Relaxed crystal structures

DyAl3 (Pm-3m), relaxed in r2SCAN:
{"group": "Pm-3m", "cell": {"a": 4.231}, "sites": [["Dy", "1a", 0, 0, 0], ["Al", "3c", 0, 0.5, 0.5]]}

La3Sn (Pm-3m), relaxed in r2SCAN:
{"group": "Pm-3m", "cell": {"a": 5.048}, "sites": [["La", "3c", 0, 0.5, 0.5], ["Sn", "1a", 0, 0, 0]]}

YSn3 (Pm-3m), relaxed in r2SCAN:
{"group": "Pm-3m", "cell": {"a": 4.699}, "sites": [["Y", "1a", 0, 0, 0], ["Sn", "3c", 0, 0.5, 0.5]]}

Tb3Al (Pm-3m), relaxed in r2SCAN:
{"group": "Pm-3m", "cell": {"a": 4.762}, "sites": [["Tb", "3c", 0, 0.5, 0.5], ["Al", "1a", 0, 0, 0]]}

La3Al (Pm-3m), relaxed in r2SCAN:
{"group": "Pm-3m", "cell": {"a": 4.984}, "sites": [["La", "3c", 0, 0.5, 0.5], ["Al", "1a", 0, 0, 0]]}

LiAl3 (Pm-3m), relaxed in r2SCAN:
{"group": "Pm-3m", "cell": {"a": 3.998}, "sites": [["Li", "1a", 0, 0, 0], ["Al", "3c", 0, 0.5, 0.5]]}
